Relaxed crystal structures

Cd4Al6Te13 (I-43m), relaxed in r2SCAN+rVV10:
{"group": "I-43m", "cell": {"a": 11.973}, "sites": [["Cd", "8c", 0.1378, 0.1378, 0.1378], ["Al", "12d", 0.25, 0.5, 0], ["Te", "24g", 0.1346, 0.1346, 0.3758], ["Te", "2a", 0, 0, 0]]}

Hg3Te2F2 (I213), relaxed in r2SCAN+rVV10:
{"group": "I2_13", "cell": {"a": 8.91}, "sites": [["Hg", "12b", 0.2892, 0, 0.25], ["Te", "8a", 0.2977, 0.2977, 0.2977], ["F", "8a", 0.0747, 0.0747, 0.0747]]}

Hg4SiTe6 (P213), relaxed in r2SCAN+rVV10:
{"group": "P2_13", "cell": {"a": 11.341}, "sites": [["Hg", "12b", 1.0057, 0.1957, 0.8204], ["Hg", "4a", 0.1387, 0.1387, 0.1387], ["Si", "4a", 0.5122, 0.5122, 0.5122], ["Te", "12b", 0.4357, 0.3479, 0.6411], ["Te", "4a", 0.6353, 0.6353, 0.6353], ["Te", "4a", 1.0019, 1.0019, 1.0019], ["Te", "4a", 0.2772, 0.2772, 0.2772]]}

Cd4SiTe6 (Cc), relaxed in r2SCAN+rVV10:
{"group": "Cc", "cell": {"a": 13.791, "b": 7.961, "c": 13.733, "beta": 109.58}, "sites": [["Cd", "4a", 0, 0.0666, 0], ["Cd", "4a", 0.1332, 0.2893, 0.3413], ["Cd", "4a", 0.3176, 0.3995, 0.6961], ["Cd", "4a", 0.3403, 0.1031, 0.011], ["Si", "4a", 0.0682, 0.2361, 0.7588], ["Te", "4a", 0.1103, 0.4875, 0.6718], ["Te", "4a", 0.1443, 0.2771, 0.9487], ["Te", "4a", 0.1444, 0.0123, 0.204], ["Te", "4a", 0.3225, 0.2523, 0.5085], ["Te", "4a", 0.3782, 0.2497, 0.212], ["Te", "4a", 0.4467, 0.2636, 0.8865]]}

CdTe2 (Pa-3), relaxed in r2SCANh:
{"group": "Pa-3", "cell": {"a": 7.212}, "sites": [["Cd", "4a", 0, 0, 0], ["Te", "8c", 0.3903, 0.3903, 0.3903]]}
